Relaxed structures: Cmcm HfSi2(021) on Fddd TiSi2(001)

4 cells of HfSi2(021) on 6 of TiSi2(001), with [31-2] along [100]; the film is strained by +3.7% and −4.2% in the plane and +0.7% along its normal. The learned potential PET-MAD placed the film on the substrate, for up to three pairs of terminations. DFT then relaxed up to 6 Å on each side of the interface, with the rest of the substrate held and the rest of the film rigid, and the same atoms of each slab alone.

The interface (32 Hf, 136 Si and 36 Ti atoms), relaxed in r2SCAN+rVV10:
204
Lattice="-4.7981 8.2623 0 -9.4713 -8.2623 0 0 0 38.4" pbc="T T F"
Si -9.495 -5.621 7.036
Ti -7.118 -4.132 7.012
Si -9.489 -2.644 7.034
Si -4.732 -2.644 7.034
Si -11.894 -1.49 7.036
Si -7.138 -1.49 7.036
Si -2.381 -1.49 7.036
Ti -9.517 -0.001 7.012
Ti -4.761 -0.001 7.012
Ti -0.004 -0.001 7.012
Si -11.888 1.488 7.034
Si -7.132 1.488 7.034
Si -2.375 1.488 7.034
Si -9.537 2.642 7.036
Si -4.78 2.642 7.036
Ti -7.16 4.13 7.012
Ti -2.403 4.13 7.012
Si -4.774 5.619 7.034
Si -9.451 -6.886 9.143
Si -7.137 -5.511 9.141
Ti -9.493 -4.132 9.115
Ti -4.737 -4.132 9.115
Si -11.85 -2.755 9.143
Si -7.093 -2.755 9.143
Si -9.536 -1.38 9.141
Si -4.78 -1.379 9.141
Ti -11.892 -0.001 9.115
Ti -7.136 -0.001 9.115
Ti -2.379 0 9.115
Si -9.492 1.376 9.143
Si -4.736 1.376 9.143
Si -7.179 2.752 9.141
Si -2.422 2.752 9.141
Ti -4.778 4.131 9.115
Si -7.135 5.507 9.143
Si -4.821 6.883 9.141
Si -8.277 -4.793 11.247
Si -10.712 -3.47 11.247
Si -5.956 -3.47 11.247
Ti -8.314 -2.066 11.25
Ti -3.558 -2.066 11.25
Si -10.676 -0.661 11.247
Si -5.919 -0.661 11.247
Si -1.163 -0.661 11.247
Si -13.111 0.661 11.247
Si -8.355 0.661 11.247
Si -3.598 0.661 11.247
Ti -10.713 2.065 11.25
Ti -5.957 2.065 11.25
Ti -1.2 2.065 11.25
Si -8.318 3.47 11.247
Si -3.562 3.47 11.247
Si -5.997 4.792 11.247
Ti -3.599 6.197 11.25
Ti -10.685 -2.07 13.344
Ti -5.941 -2.058 13.34
Ti -8.3 -6.195 13.361
Si -10.643 -4.788 13.379
Si -5.896 -4.792 13.373
Si -8.344 -3.463 13.385
Si -13.071 -0.668 13.353
Si -8.318 -0.654 13.372
Si -3.535 -0.67 13.372
Si -10.714 0.662 13.378
Si -5.97 0.668 13.365
Si -1.222 0.663 13.37
Ti -8.34 2.075 13.358
Ti -3.57 2.058 13.355
Si -5.927 3.469 13.374
Si -8.38 4.793 13.367
Si -3.602 4.793 13.373
Ti -5.983 6.193 13.354
Si -4.699 -2.707 15.445
Si -11.892 -1.328 15.419
Si -7.175 -1.346 15.438
Si -4.747 5.528 15.448
Si -9.531 -5.533 15.52
Ti -7.114 -4.117 15.53
Si -9.46 -2.69 15.525
Si -2.409 -1.403 15.512
Ti -4.75 0.003 15.519
Si -2.349 1.34 15.489
Si -11.868 1.391 15.451
Si -7.107 1.428 15.461
Si -9.547 2.706 15.508
Si -4.774 2.703 15.489
Ti -7.145 4.147 15.512
Ti -2.392 4.109 15.545
Ti -4.804 8.254 15.511
Ti -9.508 0.024 15.59
Ti -4.962 -4.1 17.535
Si -11.825 -2.511 17.508
Si -7.178 -2.53 17.546
Si -9.461 -6.868 17.628
Si -7.205 -5.66 17.638
Ti -9.542 -4.071 17.649
Si -4.741 -1.451 17.644
Ti -11.899 0.043 17.59
Ti -7.128 0.07 17.574
Si -7.072 2.711 17.63
Ti -4.542 4.139 17.556
Si -4.786 6.79 17.63
Si -4.766 1.43 17.657
Si -2.326 2.53 17.716
Si -7.175 5.59 17.688
Ti -2.367 -0.046 17.756
Si -9.474 1.466 17.789
Si -9.492 -1.413 17.909
Si -11.516 -4.002 19.327
Si -7.687 -4.06 19.351
Si -5.909 4.167 19.5
Si -8.553 4.448 19.499
Si -7.774 -0.669 19.836
Si -11.098 -0.602 19.848
Si -4.033 -0.448 19.78
Si -0.519 -0.425 19.759
Hf -9.85 -5.999 20.23
Hf -7.601 2.017 20.23
Hf -10.904 2.157 20.225
Hf -3.877 2.285 20.224
Hf -5.858 -2.414 20.552
Hf -3.688 5.874 20.61
Hf -9.531 -2.551 20.749
Hf -7.125 6.019 20.903
Si -12.91 0.357 21.247
Si -5.785 0.309 21.296
Si -9.37 0.236 21.386
Si -2.219 0.425 21.35
Si -7.839 -4.572 21.64
Si -11.518 -4.521 21.65
Si -9.101 3.729 21.667
Si -5.598 3.749 21.717
Si -11.327 -2.32 22.634
Si -7.673 -2.341 22.618
Si -4.17 -2.326 22.685
Si -5.321 5.964 22.706
Si -9.838 -7.062 22.942
Si -3.98 1.181 22.948
Si -11.08 1.17 22.962
Si -7.521 1.154 22.968
Hf -9.666 -4.398 23.637
Hf -6.086 -4.405 23.659
Hf -7.342 3.858 23.691
Hf -3.767 3.863 23.672
Hf -9.414 -0.776 23.933
Hf -12.971 -0.714 23.934
Hf -5.847 -0.745 23.935
Hf -2.274 -0.714 23.938
Si -7.997 -6.293 24.614
Si -9.232 1.939 24.617
Si -5.66 1.955 24.623
Si -2.084 1.974 24.619
Si -11.372 -2.862 24.968
Si -7.805 -2.862 24.968
Si -4.237 -2.862 24.968
Si -5.468 5.4 24.968
Si -11.171 -0.653 25.921
Si -7.604 -0.653 25.921
Si -4.037 -0.653 25.921
Si -5.268 7.61 25.921
Si -9.751 -5.466 26.257
Si -10.982 2.796 26.257
Si -7.414 2.796 26.257
Si -3.847 2.796 26.257
Hf -9.567 -2.756 26.931
Hf -6 -2.756 26.931
Hf -7.231 5.507 26.931
Hf -3.663 5.507 26.931
Hf -12.875 0.889 27.203
Hf -9.308 0.889 27.203
Hf -5.741 0.89 27.203
Hf -2.173 0.89 27.203
Si -11.47 -4.67 27.868
Si -7.903 -4.67 27.868
Si -9.133 3.592 27.868
Si -5.566 3.592 27.868
Si -11.26 -1.255 28.265
Si -7.692 -1.255 28.265
Si -4.125 -1.255 28.265
Si -5.356 7.007 28.265
Si -9.842 -7.327 29.214
Si -11.072 0.936 29.214
Si -7.505 0.936 29.214
Si -3.938 0.936 29.214
Si -9.669 -3.766 29.581
Si -6.102 -3.766 29.581
Si -7.332 4.496 29.581
Si -3.765 4.496 29.581
Hf -13.001 -1.026 30.259
Hf -9.434 -1.026 30.259
Hf -5.867 -1.026 30.259
Hf -2.299 -1.026 30.259
Hf -7.98 -5.721 30.415
Hf -9.211 2.541 30.415
Hf -5.644 2.541 30.415
Hf -2.076 2.541 30.415
Si -11.437 -3.104 31.131
Si -7.869 -3.104 31.131
Si -4.302 -3.104 31.131
Si -5.533 5.158 31.131
Si -9.846 -7.507 31.546
Si -11.077 0.755 31.546
Si -7.51 0.755 31.546
Si -3.942 0.755 31.546

The strained slab of Cmcm HfSi2(021) alone (32 Hf and 64 Si atoms), relaxed in r2SCAN+rVV10:
96
Lattice="-4.7981 8.2623 0 -9.4713 -8.2623 0 0 0 25.6" pbc="T T F"
Si -11.451 -4.206 6.692
Si -7.883 -4.206 6.692
Si -9.114 4.056 6.692
Si -5.547 4.056 6.692
Si -11.125 -0.351 7.073
Si -7.557 -0.351 7.073
Si -3.99 -0.351 7.073
Si -0.423 -0.351 7.073
Hf -9.744 -6.005 7.821
Hf -10.975 2.257 7.821
Hf -7.408 2.257 7.821
Hf -3.84 2.257 7.821
Hf -9.541 -2.439 7.979
Hf -5.974 -2.439 7.979
Hf -7.204 5.824 7.979
Hf -3.637 5.824 7.979
Si -12.875 0.289 8.662
Si -9.308 0.289 8.662
Si -5.74 0.289 8.662
Si -2.173 0.289 8.662
Si -11.449 -4.37 9.019
Si -7.882 -4.37 9.019
Si -9.113 3.892 9.019
Si -5.545 3.892 9.019
Si -11.284 -2.213 9.976
Si -7.716 -2.213 9.976
Si -4.149 -2.213 9.976
Si -5.38 6.05 9.976
Si -9.834 -7.079 10.353
Si -11.065 1.183 10.352
Si -7.497 1.183 10.352
Si -3.93 1.183 10.353
Hf -9.664 -4.366 11.023
Hf -6.097 -4.366 11.023
Hf -7.327 3.896 11.023
Hf -3.76 3.896 11.023
Hf -12.974 -0.726 11.321
Hf -9.406 -0.726 11.321
Hf -5.839 -0.726 11.321
Hf -2.272 -0.726 11.321
Si -7.994 -6.286 11.971
Si -9.225 1.977 11.97
Si -5.657 1.977 11.97
Si -2.09 1.977 11.971
Si -11.369 -2.834 12.325
Si -7.801 -2.834 12.325
Si -4.234 -2.834 12.325
Si -5.465 5.428 12.325
Si -11.168 -0.624 13.278
Si -7.601 -0.624 13.278
Si -4.033 -0.624 13.278
Si -5.264 7.638 13.278
Si -9.747 -5.438 13.613
Si -10.978 2.825 13.613
Si -7.411 2.825 13.613
Si -3.843 2.825 13.613
Hf -9.564 -2.727 14.288
Hf -5.996 -2.727 14.288
Hf -7.227 5.535 14.288
Hf -3.66 5.535 14.288
Hf -12.872 0.918 14.559
Hf -9.304 0.918 14.559
Hf -5.737 0.918 14.559
Hf -2.17 0.918 14.559
Si -11.467 -4.642 15.225
Si -7.899 -4.642 15.225
Si -9.13 3.62 15.225
Si -5.562 3.62 15.225
Si -11.256 -1.227 15.622
Si -7.689 -1.227 15.622
Si -4.121 -1.227 15.622
Si -5.352 7.036 15.622
Si -9.838 -7.298 16.57
Si -11.069 0.964 16.57
Si -7.502 0.964 16.57
Si -3.934 0.964 16.57
Si -9.665 -3.738 16.938
Si -6.098 -3.738 16.938
Si -7.329 4.524 16.938
Si -3.761 4.525 16.938
Hf -12.998 -0.998 17.616
Hf -9.43 -0.998 17.616
Hf -5.863 -0.998 17.616
Hf -2.296 -0.998 17.616
Hf -7.977 -5.693 17.772
Hf -9.207 2.57 17.772
Hf -5.64 2.57 17.772
Hf -2.073 2.57 17.772
Si -11.433 -3.076 18.488
Si -7.866 -3.076 18.488
Si -4.298 -3.076 18.488
Si -5.529 5.186 18.488
Si -9.843 -7.479 18.903
Si -11.073 0.784 18.903
Si -7.506 0.784 18.903
Si -3.939 0.784 18.903
